Relaxed surfaces of LaNi2Zn3 (P6/mmm)

Miller indices refer to the conventional cell with roughly a = 8.9 Å, c = 4.2 Å. A slab's termination, or an adsorbate's site, needn't be the most stable one. Unless it was free, the lattice is the bulk crystal's, which may come from another functional.

A (30-31) slab with H added as an adsorbate (HLa24Ni48Zn72), relaxed in RPBE with the first 84 atoms held:
145
Lattice="9.1663 0 0 0 30.0353 0 0 0 24.6248" pbc="T T F"
La 0 30.001 6.678
Zn 4.583 0.035 6.891
Ni 0 24.988 7.204
Ni 4.583 10.03 7.262
Zn 3.219 12.1 7.429
Zn 5.947 12.1 7.429
Zn 1.385 27.062 7.384
Zn 7.782 27.062 7.384
Zn 1.719 16.775 7.626
Zn 7.448 16.775 7.626
Zn 2.68 1.912 7.672
Zn 6.486 1.912 7.672
La 4.583 6.842 7.73
Zn 2.224 9.428 7.714
Zn 6.942 9.428 7.714
La 0 21.801 7.681
Zn 2.33 24.365 7.68
Zn 6.836 24.365 7.68
La 4.583 26.895 7.696
La 0 12.222 7.751
Ni 2.063 19.385 7.817
Ni 7.103 19.385 7.817
Ni 2.405 29.315 7.831
Ni 6.761 29.315 7.831
Ni 2.525 4.464 7.873
Ni 6.641 4.464 7.873
Zn 1.33 6.693 7.92
Zn 7.836 6.693 7.92
Zn 3.25 21.626 7.856
Zn 5.916 21.626 7.856
Ni 2.145 14.263 8
Ni 7.021 14.263 8
La 4.583 18.59 8.364
Ni 4.583 23.7 8.501
Ni 0 8.762 8.585
La 0 3.716 8.694
Zn 4.583 3.552 8.9
Zn 0 18.561 8.919
Ni 4.583 13.571 8.99
Ni 0 28.588 8.989
Zn 3.284 15.66 9.632
Zn 5.883 15.66 9.632
Zn 1.324 0.662 9.667
Zn 7.843 0.662 9.667
Ni 2.514 8.022 9.818
Ni 6.653 8.022 9.818
Ni 2.058 22.958 9.761
Ni 7.109 22.958 9.761
La 4.583 10.422 9.903
La 0 15.373 9.939
La 0 25.389 9.851
La 4.583 0.437 10.019
Zn 2.679 5.495 10.046
Zn 6.487 5.495 10.046
Zn 2.31 12.912 10.037
Zn 6.857 12.912 10.037
Ni 2.196 17.895 9.977
Ni 6.97 17.895 9.977
Zn 1.9 20.444 9.987
Zn 7.267 20.444 9.987
Zn 2.312 27.935 9.95
Zn 6.854 27.935 9.95
Ni 2.454 2.912 10.093
Ni 6.712 2.912 10.093
Zn 1.296 10.255 10.234
Zn 7.871 10.255 10.234
Zn 3.28 25.215 10.172
Zn 5.887 25.215 10.172
Ni 4.583 27.336 10.794
Ni 0 12.291 10.943
Zn 0 22.202 11.048
La 4.583 22.176 11.004
Zn 4.583 7.244 11.076
La 0 7.27 11.121
Ni 4.583 17.155 11.182
Ni 0 2.11 11.331
Zn 3.288 19.192 11.891
Zn 5.879 19.192 11.891
Zn 1.303 4.232 11.953
Zn 7.863 4.232 11.953
Ni 2.129 26.535 12.032
Ni 7.038 26.535 12.032
Ni 2.387 11.551 12.148
Ni 6.78 11.551 12.148
Zn 2.697 8.997 12.137
Zn 6.469 9.002 12.14
Zn 2.287 16.523 12.092
Zn 6.875 16.541 12.078
Zn 1.893 23.949 12.079
Zn 7.269 23.949 12.078
La 9.164 29.01 12.103
Zn 2.271 1.511 12.175
Zn 6.895 1.513 12.176
La 4.58 14.062 12.166
La 0.009 19 12.237
La 4.581 4.052 12.267
Ni 2.066 21.423 12.305
Ni 7.091 21.424 12.299
Ni 2.527 6.484 12.367
Ni 6.641 6.488 12.361
Zn 1.321 13.817 12.525
Zn 7.875 13.782 12.492
Zn 3.258 28.783 12.454
Zn 5.904 28.781 12.455
Ni 4.582 0.848 13.137
Ni 9.136 15.884 13.089
Zn 4.582 10.88 13.21
Zn -0.001 25.89 13.225
La 4.579 25.72 13.42
Ni 4.578 20.686 13.532
Ni 0.001 5.746 13.617
La 9.16 10.865 13.779
Ni 6.704 15.186 14.096
Ni 2.414 15.213 14.208
Zn 3.248 22.747 14.209
Zn 5.907 22.751 14.209
Ni 2.176 0.127 14.292
Ni 6.987 0.125 14.291
Zn 1.333 7.82 14.267
Zn 7.833 7.816 14.27
Ni 2.499 10.076 14.293
Ni 6.657 10.066 14.304
Ni 2.059 24.978 14.254
Ni 7.099 24.982 14.251
La 0 2.546 14.425
Zn 2.251 5.076 14.441
Zn 6.916 5.077 14.437
La 4.583 7.626 14.442
La 4.556 17.224 14.384
Zn 2.348 20.001 14.393
Zn 6.804 20.033 14.408
La 9.159 22.606 14.399
Zn 1.908 27.531 14.45
Zn 7.255 27.533 14.449
Zn 2.856 12.682 14.483
Zn 6.293 12.678 14.487
Zn 3.203 2.376 14.738
Zn 5.962 2.375 14.736
Zn 1.317 17.346 14.734
Zn 7.789 17.335 14.699
Ni 4.584 4.458 14.914
Ni 9.151 19.415 14.856
Zn 9.165 29.411 15.234
La 4.58 29.463 15.449
H 2.595 16.164 15.524

A (30-31) slab with H added as an adsorbate (HLa24Ni48Zn72), relaxed in RPBE with the first 84 atoms held:
145
Lattice="9.1663 0 0 0 30.0353 0 0 0 24.6248" pbc="T T F"
La 0 30.001 6.678
Zn 4.583 0.035 6.891
Ni 0 24.988 7.204
Ni 4.583 10.03 7.262
Zn 3.219 12.1 7.429
Zn 5.947 12.1 7.429
Zn 1.385 27.062 7.384
Zn 7.782 27.062 7.384
Zn 1.719 16.775 7.626
Zn 7.448 16.775 7.626
Zn 2.68 1.912 7.672
Zn 6.486 1.912 7.672
La 4.583 6.842 7.73
Zn 2.224 9.428 7.714
Zn 6.942 9.428 7.714
La 0 21.801 7.681
Zn 2.33 24.365 7.68
Zn 6.836 24.365 7.68
La 4.583 26.895 7.696
La 0 12.222 7.751
Ni 2.063 19.385 7.817
Ni 7.103 19.385 7.817
Ni 2.405 29.315 7.831
Ni 6.761 29.315 7.831
Ni 2.525 4.464 7.873
Ni 6.641 4.464 7.873
Zn 1.33 6.693 7.92
Zn 7.836 6.693 7.92
Zn 3.25 21.626 7.856
Zn 5.916 21.626 7.856
Ni 2.145 14.263 8
Ni 7.021 14.263 8
La 4.583 18.59 8.364
Ni 4.583 23.7 8.501
Ni 0 8.762 8.585
La 0 3.716 8.694
Zn 4.583 3.552 8.9
Zn 0 18.561 8.919
Ni 4.583 13.571 8.99
Ni 0 28.588 8.989
Zn 3.284 15.66 9.632
Zn 5.883 15.66 9.632
Zn 1.324 0.662 9.667
Zn 7.843 0.662 9.667
Ni 2.514 8.022 9.818
Ni 6.653 8.022 9.818
Ni 2.058 22.958 9.761
Ni 7.109 22.958 9.761
La 4.583 10.422 9.903
La 0 15.373 9.939
La 0 25.389 9.851
La 4.583 0.437 10.019
Zn 2.679 5.495 10.046
Zn 6.487 5.495 10.046
Zn 2.31 12.912 10.037
Zn 6.857 12.912 10.037
Ni 2.196 17.895 9.977
Ni 6.97 17.895 9.977
Zn 1.9 20.444 9.987
Zn 7.267 20.444 9.987
Zn 2.312 27.935 9.95
Zn 6.854 27.935 9.95
Ni 2.454 2.912 10.093
Ni 6.712 2.912 10.093
Zn 1.296 10.255 10.234
Zn 7.871 10.255 10.234
Zn 3.28 25.215 10.172
Zn 5.887 25.215 10.172
Ni 4.583 27.336 10.794
Ni 0 12.291 10.943
Zn 0 22.202 11.048
La 4.583 22.176 11.004
Zn 4.583 7.244 11.076
La 0 7.27 11.121
Ni 4.583 17.155 11.182
Ni 0 2.11 11.331
Zn 3.288 19.192 11.891
Zn 5.879 19.192 11.891
Zn 1.303 4.232 11.953
Zn 7.863 4.232 11.953
Ni 2.129 26.535 12.032
Ni 7.038 26.535 12.032
Ni 2.387 11.551 12.148
Ni 6.78 11.551 12.148
Zn 2.69 9.004 12.106
Zn 6.459 8.998 12.136
Zn 2.275 16.537 12.087
Zn 6.891 16.534 12.085
Zn 1.895 23.949 12.079
Zn 7.272 23.949 12.079
La -0.001 29.011 12.105
Zn 2.272 1.513 12.174
Zn 6.893 1.516 12.176
La 4.585 14.084 12.183
La -0.001 19.023 12.218
La 4.581 4.06 12.27
Ni 2.07 21.423 12.306
Ni 7.095 21.424 12.305
Ni 2.533 6.497 12.379
Ni 6.645 6.484 12.353
Zn 1.298 13.789 12.487
Zn 7.864 13.79 12.487
Zn 3.26 28.782 12.456
Zn 5.905 28.782 12.456
Ni 4.583 0.851 13.133
Ni 9.165 15.872 13.136
Zn 4.585 10.882 13.195
Zn 0 25.89 13.224
La 4.583 25.72 13.418
Ni 4.583 20.691 13.533
Ni 9.163 5.735 13.626
La 9.141 10.886 13.776
Ni 2.437 15.183 14.119
Ni 6.727 15.184 14.122
Zn 1.289 7.801 14.202
Zn 3.253 22.752 14.211
Zn 5.914 22.752 14.212
Ni 2.179 0.132 14.291
Ni 6.988 0.131 14.29
Zn 7.818 7.82 14.256
Ni 2.516 10.055 14.287
Ni 6.664 10.073 14.298
Ni 2.061 24.982 14.252
Ni 7.106 24.982 14.251
La 9.164 2.55 14.42
Zn 2.25 5.075 14.441
Zn 6.908 5.093 14.442
La 4.583 17.227 14.372
Zn 2.359 20.018 14.404
Zn 6.808 20.02 14.404
La -0.001 22.597 14.397
Zn 1.908 27.535 14.45
La 4.565 7.664 14.454
Zn 2.863 12.674 14.482
Zn 6.291 12.676 14.493
Zn 7.258 27.535 14.45
Zn 3.204 2.385 14.737
Zn 5.958 2.384 14.738
Zn 1.36 17.346 14.692
Zn 7.804 17.348 14.69
Ni 4.582 4.472 14.912
Ni 0 19.42 14.865
Zn 0 29.415 15.233
La 4.579 29.472 15.448
H 2.278 9.002 15.451

A (30-31) slab with H added as an adsorbate (HLa24Ni48Zn72), relaxed in RPBE with the first 84 atoms held:
145
Lattice="9.1663 0 0 0 30.0353 0 0 0 24.6248" pbc="T T F"
La 0 30.001 6.678
Zn 4.583 0.035 6.891
Ni 0 24.988 7.204
Ni 4.583 10.03 7.262
Zn 3.219 12.1 7.429
Zn 5.947 12.1 7.429
Zn 1.385 27.062 7.384
Zn 7.782 27.062 7.384
Zn 1.719 16.775 7.626
Zn 7.448 16.775 7.626
Zn 2.68 1.912 7.672
Zn 6.486 1.912 7.672
La 4.583 6.842 7.73
Zn 2.224 9.428 7.714
Zn 6.942 9.428 7.714
La 0 21.801 7.681
Zn 2.33 24.365 7.68
Zn 6.836 24.365 7.68
La 4.583 26.895 7.696
La 0 12.222 7.751
Ni 2.063 19.385 7.817
Ni 7.103 19.385 7.817
Ni 2.405 29.315 7.831
Ni 6.761 29.315 7.831
Ni 2.525 4.464 7.873
Ni 6.641 4.464 7.873
Zn 1.33 6.693 7.92
Zn 7.836 6.693 7.92
Zn 3.25 21.626 7.856
Zn 5.916 21.626 7.856
Ni 2.145 14.263 8
Ni 7.021 14.263 8
La 4.583 18.59 8.364
Ni 4.583 23.7 8.501
Ni 0 8.762 8.585
La 0 3.716 8.694
Zn 4.583 3.552 8.9
Zn 0 18.561 8.919
Ni 4.583 13.571 8.99
Ni 0 28.588 8.989
Zn 3.284 15.66 9.632
Zn 5.883 15.66 9.632
Zn 1.324 0.662 9.667
Zn 7.843 0.662 9.667
Ni 2.514 8.022 9.818
Ni 6.653 8.022 9.818
Ni 2.058 22.958 9.761
Ni 7.109 22.958 9.761
La 4.583 10.422 9.903
La 0 15.373 9.939
La 0 25.389 9.851
La 4.583 0.437 10.019
Zn 2.679 5.495 10.046
Zn 6.487 5.495 10.046
Zn 2.31 12.912 10.037
Zn 6.857 12.912 10.037
Ni 2.196 17.895 9.977
Ni 6.97 17.895 9.977
Zn 1.9 20.444 9.987
Zn 7.267 20.444 9.987
Zn 2.312 27.935 9.95
Zn 6.854 27.935 9.95
Ni 2.454 2.912 10.093
Ni 6.712 2.912 10.093
Zn 1.296 10.255 10.234
Zn 7.871 10.255 10.234
Zn 3.28 25.215 10.172
Zn 5.887 25.215 10.172
Ni 4.583 27.336 10.794
Ni 0 12.291 10.943
Zn 0 22.202 11.048
La 4.583 22.176 11.004
Zn 4.583 7.244 11.076
La 0 7.27 11.121
Ni 4.583 17.155 11.182
Ni 0 2.11 11.331
Zn 3.288 19.192 11.891
Zn 5.879 19.192 11.891
Zn 1.303 4.232 11.953
Zn 7.863 4.232 11.953
Ni 2.129 26.535 12.032
Ni 7.038 26.535 12.032
Ni 2.387 11.551 12.148
Ni 6.78 11.551 12.148
Zn 2.697 9.001 12.13
Zn 2.279 16.524 12.082
Zn 6.886 16.534 12.087
Zn 1.894 23.948 12.079
Zn 7.272 23.949 12.08
La 9.165 29.01 12.105
Zn 2.271 1.512 12.175
Zn 6.895 1.514 12.175
Zn 6.476 9.025 12.2
La 4.602 14.05 12.213
La 0.001 19.018 12.216
La 4.581 4.055 12.265
Ni 2.072 21.423 12.304
Ni 7.095 21.425 12.304
Ni 2.518 6.483 12.361
Ni 6.639 6.489 12.353
Zn 1.306 13.781 12.496
Zn 7.876 13.771 12.503
Zn 3.259 28.782 12.454
Zn 5.905 28.782 12.455
Ni 4.582 0.849 13.135
Ni 9.162 15.869 13.123
Zn 4.588 10.86 13.189
Zn -0.001 25.889 13.224
La 4.582 25.72 13.42
Ni 4.582 20.689 13.534
Ni 9.163 5.749 13.612
La 9.159 10.862 13.798
Ni 2.45 15.179 14.12
Ni 6.736 15.17 14.124
Zn 7.828 7.825 14.248
Zn 5.913 22.75 14.212
Zn 3.252 22.751 14.21
Ni 2.177 0.129 14.291
Ni 6.987 0.13 14.29
Zn 1.331 7.822 14.263
Ni 2.523 10.06 14.296
Ni 2.059 24.981 14.252
Ni 7.104 24.981 14.252
La 9.165 2.548 14.421
Zn 2.249 5.085 14.44
Zn 6.909 5.082 14.432
La 4.584 7.654 14.438
Ni 6.658 10.122 14.407
La 4.583 17.217 14.372
Zn 2.357 20.017 14.407
Zn 6.807 20.015 14.402
La 0 22.593 14.395
Zn 1.907 27.533 14.449
Zn 2.894 12.659 14.5
Zn 6.345 12.669 14.537
Zn 7.255 27.534 14.451
Zn 3.204 2.38 14.737
Zn 5.96 2.382 14.735
Zn 1.359 17.337 14.686
Zn 7.803 17.339 14.682
Ni 4.579 4.462 14.908
Ni -0.001 19.412 14.862
Zn -0.001 29.412 15.233
La 4.582 29.467 15.448
H 7.134 11.175 15.54

A (30-31) slab with NH2 added as an adsorbate (H2La24NNi48Zn72), relaxed in RPBE with the first 84 atoms held:
147
Lattice="9.1663 0 0 0 30.0353 0 0 0 24.6248" pbc="T T F"
La 0 30.001 6.678
Zn 4.583 0.035 6.891
Ni 0 24.988 7.204
Ni 4.583 10.03 7.262
Zn 3.219 12.1 7.429
Zn 5.947 12.1 7.429
Zn 1.385 27.062 7.384
Zn 7.782 27.062 7.384
Zn 1.719 16.775 7.626
Zn 7.448 16.775 7.626
Zn 2.68 1.912 7.672
Zn 6.486 1.912 7.672
La 4.583 6.842 7.73
Zn 2.224 9.428 7.714
Zn 6.942 9.428 7.714
La 0 21.801 7.681
Zn 2.33 24.365 7.68
Zn 6.836 24.365 7.68
La 4.583 26.895 7.696
La 0 12.222 7.751
Ni 2.063 19.385 7.817
Ni 7.103 19.385 7.817
Ni 2.405 29.315 7.831
Ni 6.761 29.315 7.831
Ni 2.525 4.464 7.873
Ni 6.641 4.464 7.873
Zn 1.33 6.693 7.92
Zn 7.836 6.693 7.92
Zn 3.25 21.626 7.856
Zn 5.916 21.626 7.856
Ni 2.145 14.263 8
Ni 7.021 14.263 8
La 4.583 18.59 8.364
Ni 4.583 23.7 8.501
Ni 0 8.762 8.585
La 0 3.716 8.694
Zn 4.583 3.552 8.9
Zn 0 18.561 8.919
Ni 4.583 13.571 8.99
Ni 0 28.588 8.989
Zn 3.284 15.66 9.632
Zn 5.883 15.66 9.632
Zn 1.324 0.662 9.667
Zn 7.843 0.662 9.667
Ni 2.514 8.022 9.818
Ni 6.653 8.022 9.818
Ni 2.058 22.958 9.761
Ni 7.109 22.958 9.761
La 4.583 10.422 9.903
La 0 15.373 9.939
La 0 25.389 9.851
La 4.583 0.437 10.019
Zn 2.679 5.495 10.046
Zn 6.487 5.495 10.046
Zn 2.31 12.912 10.037
Zn 6.857 12.912 10.037
Ni 2.196 17.895 9.977
Ni 6.97 17.895 9.977
Zn 1.9 20.444 9.987
Zn 7.267 20.444 9.987
Zn 2.312 27.935 9.95
Zn 6.854 27.935 9.95
Ni 2.454 2.912 10.093
Ni 6.712 2.912 10.093
Zn 1.296 10.255 10.234
Zn 7.871 10.255 10.234
Zn 3.28 25.215 10.172
Zn 5.887 25.215 10.172
Ni 4.583 27.336 10.794
Ni 0 12.291 10.943
Zn 0 22.202 11.048
La 4.583 22.176 11.004
Zn 4.583 7.244 11.076
La 0 7.27 11.121
Ni 4.583 17.155 11.182
Ni 0 2.11 11.331
Zn 3.288 19.192 11.891
Zn 5.879 19.192 11.891
Zn 1.303 4.232 11.953
Zn 7.863 4.232 11.953
Ni 2.129 26.535 12.032
Ni 7.038 26.535 12.032
Ni 2.387 11.551 12.148
Ni 6.78 11.551 12.148
Zn 2.693 9.003 12.138
Zn 6.473 9.003 12.138
Zn 2.277 16.531 12.083
Zn 6.889 16.531 12.083
Zn 1.909 23.948 12.061
Zn 7.257 23.948 12.06
La 0 29.033 12.068
Zn 2.275 1.514 12.177
Zn 6.891 1.514 12.177
La 4.583 14.071 12.182
La 0 19.014 12.215
La 4.583 4.048 12.274
Ni 2.071 21.425 12.304
Ni 7.095 21.425 12.304
Ni 2.526 6.49 12.359
Ni 6.64 6.49 12.359
Zn 1.298 13.786 12.489
Zn 7.868 13.786 12.489
Zn 3.266 28.767 12.476
Zn 5.9 28.767 12.476
Ni 4.583 0.823 13.136
Ni 0 15.873 13.139
Zn 0 25.831 13.146
Zn 4.583 10.879 13.209
Ni 4.583 20.691 13.531
Ni 0 5.747 13.617
La 0 10.856 13.769
La 4.583 25.82 13.828
Ni 2.436 15.183 14.12
Ni 6.73 15.183 14.12
Zn 3.254 22.751 14.2
Zn 5.913 22.751 14.201
Ni 2.035 24.962 14.222
Ni 7.131 24.963 14.221
Ni 2.179 0.11 14.285
Ni 6.989 0.11 14.285
Zn 1.333 7.818 14.271
Zn 7.833 7.818 14.272
Ni 2.511 10.065 14.304
Ni 6.655 10.065 14.304
La 0 2.561 14.426
Zn 2.26 5.084 14.434
Zn 6.907 5.083 14.434
La 4.583 7.619 14.44
La 4.583 17.217 14.371
Zn 2.36 20.013 14.4
Zn 6.806 20.013 14.4
La 0 22.572 14.387
Zn 1.699 27.552 14.368
Zn 7.467 27.553 14.369
Zn 2.864 12.673 14.491
Zn 6.302 12.673 14.491
Zn 3.195 2.362 14.713
Zn 5.971 2.362 14.713
Zn 1.362 17.344 14.693
Zn 7.805 17.344 14.694
Ni 4.583 4.428 14.925
Ni 0 19.419 14.865
Zn 0.001 29.485 15.249
La 4.584 29.47 15.621
N 4.582 27.083 16.118
H 3.762 26.688 16.597
H 5.401 26.685 16.595

A (30-31) slab with NH2 added as an adsorbate (H2La24NNi48Zn72), relaxed in RPBE with the first 84 atoms held:
147
Lattice="9.1663 0 0 0 30.0353 0 0 0 24.6248" pbc="T T F"
La 0 30.001 6.678
Zn 4.583 0.035 6.891
Ni 0 24.988 7.204
Ni 4.583 10.03 7.262
Zn 3.219 12.1 7.429
Zn 5.947 12.1 7.429
Zn 1.385 27.062 7.384
Zn 7.782 27.062 7.384
Zn 1.719 16.775 7.626
Zn 7.448 16.775 7.626
Zn 2.68 1.912 7.672
Zn 6.486 1.912 7.672
La 4.583 6.842 7.73
Zn 2.224 9.428 7.714
Zn 6.942 9.428 7.714
La 0 21.801 7.681
Zn 2.33 24.365 7.68
Zn 6.836 24.365 7.68
La 4.583 26.895 7.696
La 0 12.222 7.751
Ni 2.063 19.385 7.817
Ni 7.103 19.385 7.817
Ni 2.405 29.315 7.831
Ni 6.761 29.315 7.831
Ni 2.525 4.464 7.873
Ni 6.641 4.464 7.873
Zn 1.33 6.693 7.92
Zn 7.836 6.693 7.92
Zn 3.25 21.626 7.856
Zn 5.916 21.626 7.856
Ni 2.145 14.263 8
Ni 7.021 14.263 8
La 4.583 18.59 8.364
Ni 4.583 23.7 8.501
Ni 0 8.762 8.585
La 0 3.716 8.694
Zn 4.583 3.552 8.9
Zn 0 18.561 8.919
Ni 4.583 13.571 8.99
Ni 0 28.588 8.989
Zn 3.284 15.66 9.632
Zn 5.883 15.66 9.632
Zn 1.324 0.662 9.667
Zn 7.843 0.662 9.667
Ni 2.514 8.022 9.818
Ni 6.653 8.022 9.818
Ni 2.058 22.958 9.761
Ni 7.109 22.958 9.761
La 4.583 10.422 9.903
La 0 15.373 9.939
La 0 25.389 9.851
La 4.583 0.437 10.019
Zn 2.679 5.495 10.046
Zn 6.487 5.495 10.046
Zn 2.31 12.912 10.037
Zn 6.857 12.912 10.037
Ni 2.196 17.895 9.977
Ni 6.97 17.895 9.977
Zn 1.9 20.444 9.987
Zn 7.267 20.444 9.987
Zn 2.312 27.935 9.95
Zn 6.854 27.935 9.95
Ni 2.454 2.912 10.093
Ni 6.712 2.912 10.093
Zn 1.296 10.255 10.234
Zn 7.871 10.255 10.234
Zn 3.28 25.215 10.172
Zn 5.887 25.215 10.172
Ni 4.583 27.336 10.794
Ni 0 12.291 10.943
Zn 0 22.202 11.048
La 4.583 22.176 11.004
Zn 4.583 7.244 11.076
La 0 7.27 11.121
Ni 4.583 17.155 11.182
Ni 0 2.11 11.331
Zn 3.288 19.192 11.891
Zn 5.879 19.192 11.891
Zn 1.303 4.232 11.953
Zn 7.863 4.232 11.953
Ni 2.129 26.535 12.032
Ni 7.038 26.535 12.032
Ni 2.387 11.551 12.148
Ni 6.78 11.551 12.148
Zn 6.455 8.99 12.144
Zn 2.276 16.544 12.084
Zn 6.891 16.539 12.085
Zn 1.895 23.949 12.079
Zn 7.271 23.949 12.078
La 0 29.012 12.107
Zn 2.271 1.513 12.175
Zn 6.893 1.514 12.176
Zn 2.69 9.027 12.166
La 4.59 14.085 12.183
La -0.001 19.026 12.219
La 4.586 4.056 12.277
Ni 6.677 6.481 12.344
Ni 2.072 21.424 12.305
Ni 7.094 21.425 12.304
Ni 2.545 6.489 12.353
Zn 1.298 13.796 12.483
Zn 7.866 13.796 12.484
Zn 3.26 28.78 12.454
Zn 5.905 28.782 12.454
Ni 4.582 0.848 13.132
Ni 0 15.88 13.136
Zn 4.602 10.896 13.16
Zn 0 25.89 13.224
La 4.582 25.719 13.416
Ni 4.582 20.69 13.532
Ni 9.136 5.701 13.622
La 0.003 10.882 13.745
Zn 1.263 7.783 14.084
Ni 2.43 15.203 14.115
Ni 6.736 15.195 14.121
Zn 3.253 22.752 14.212
Zn 5.913 22.752 14.212
Ni 2.175 0.125 14.288
Ni 6.987 0.128 14.29
Zn 7.825 7.832 14.265
Ni 6.7 10.1 14.288
Ni 2.059 24.981 14.252
Ni 7.105 24.982 14.251
La 9.164 2.551 14.422
Zn 2.249 5.081 14.431
Ni 2.618 10.105 14.401
La 4.583 17.231 14.372
Zn 2.359 20.023 14.407
Zn 6.806 20.024 14.406
La 9.165 22.599 14.397
Zn 6.888 5.095 14.458
Zn 2.865 12.715 14.463
Zn 6.319 12.689 14.493
Zn 1.906 27.533 14.451
Zn 7.257 27.533 14.451
La 4.574 7.702 14.594
Zn 3.197 2.374 14.736
Zn 5.955 2.375 14.746
Zn 1.357 17.358 14.698
Zn 7.803 17.359 14.693
Ni 4.57 4.45 14.922
Ni -0.001 19.431 14.867
Zn 9.164 29.414 15.235
La 4.578 29.463 15.446
N 3.272 9.297 16.072
H 3.776 10.018 16.599
H 2.528 8.972 16.698

A (20-21) slab with H added as an adsorbate (HLa18Ni36Zn54), relaxed in RPBE with the first 66 atoms held:
109
Lattice="12.5 0 0 5.7783 17.0559 0 0 0 24.3418" pbc="T T F"
Zn 9.777 12.036 6.599
Zn 8.64 14.926 6.603
Ni 12.156 12.441 7.233
Ni 10.656 16.252 7.242
Ni 3.017 3.953 7.296
Ni 14.041 7.689 7.29
La 13.503 15.18 7.517
La 4.321 6.621 7.551
Ni 16.45 16.342 7.635
Zn 6.375 1.111 7.686
Zn 5.416 3.549 7.694
Ni 7.301 7.796 7.664
Zn 15.519 9.621 7.692
La 12.129 9.656 7.735
Zn 14.557 12.066 7.685
La 2.954 1.213 7.765
Zn 9.198 1.213 8.033
Zn 7.538 5.383 8.049
Zn 16.673 13.923 8.039
Zn 13.672 5.384 8.11
Zn 5.817 9.716 8.061
Zn 8.664 9.818 8.117
Zn 6.317 15.78 8.125
Zn 12.032 1.293 8.209
Zn 9.673 7.273 8.21
Zn 10.456 13.972 8.284
La 10.703 4.223 8.561
La 7.284 12.724 8.579
Ni 7.653 3.009 8.77
Ni 4.278 11.543 8.781
Ni 1.083 3.054 9.029
Ni 12.015 7.032 9.021
Ni 10.225 11.539 9.051
Ni 8.628 15.591 9.058
Zn 3.368 4.2 9.614
Zn 14.47 7.755 9.604
Zn 12.533 12.707 9.569
Zn 11.105 16.316 9.581
Ni 7.629 0.306 9.798
Ni 5.778 4.99 9.824
Ni 4.259 8.817 9.834
Ni 14.92 13.511 9.807
Ni 1.113 0.424 10.05
Ni 10.253 8.983 10.039
La 7.231 7.786 10.331
La 16.389 16.301 10.299
Zn 9.197 2.218 10.685
Zn 8.221 4.636 10.688
Zn 5.796 10.74 10.709
Zn 4.862 13.178 10.704
La 5.778 2.277 10.921
Zn 12.028 2.277 10.921
Zn 10.36 6.547 10.916
Zn 8.667 10.805 10.921
La 14.917 10.805 10.921
Zn 6.975 15.063 10.926
Zn 13.233 15.072 10.888
Zn 4.102 6.538 10.954
Zn 12.473 8.433 11.138
Zn 11.539 10.87 11.132
Zn 2.36 2.336 11.157
Zn 9.114 16.974 11.154
La 13.446 5.309 11.542
La 10.104 13.824 11.511
Ni 10.444 4.131 11.792
Ni 7.082 12.628 11.803
Ni 3.928 4.248 12.041
Ni 14.916 8.094 12.029
Ni 13.074 12.803 12.017
Ni 11.552 16.629 12.011
Zn 8.188 0.347 12.227
Zn 15.362 13.858 12.213
Zn 6.228 5.297 12.259
Zn 4.807 8.893 12.273
Ni 10.477 1.497 12.804
Ni 8.709 6.015 12.785
Ni 7.119 10.069 12.79
Ni 5.29 14.528 12.854
Ni 3.898 1.542 13.072
Ni 13.052 10.063 13.072
La 0.86 0.326 13.282
La 10.062 8.883 13.261
Zn 12.027 3.257 13.628
Zn 6.879 7.635 13.553
Zn 7.66 14.332 13.628
Zn 11.019 5.826 13.719
Zn 8.686 11.788 13.721
Zn 16.164 16.232 13.725
Zn 2.358 3.339 13.807
Zn 13.169 7.685 13.804
Zn 11.516 11.892 13.781
Zn 9.8 16.225 13.795
La 8.603 3.335 14.07
Zn 15.293 9.54 14.141
La 5.259 11.921 14.15
Zn 14.35 11.967 14.055
Zn 6.13 0.998 14.151
Zn 5.18 3.441 14.15
Ni 13.387 5.267 14.204
Ni 10.041 13.817 14.178
La 3.834 6.43 14.323
La 13.028 14.985 14.317
Ni 8.521 0.579 14.547
Ni 15.821 13.926 14.541
Ni 6.685 5.351 14.595
Ni 5.193 9.187 14.609
Zn 8.696 6.687 15.238
Zn 7.578 9.55 15.249
H 14.79 13.281 15.542
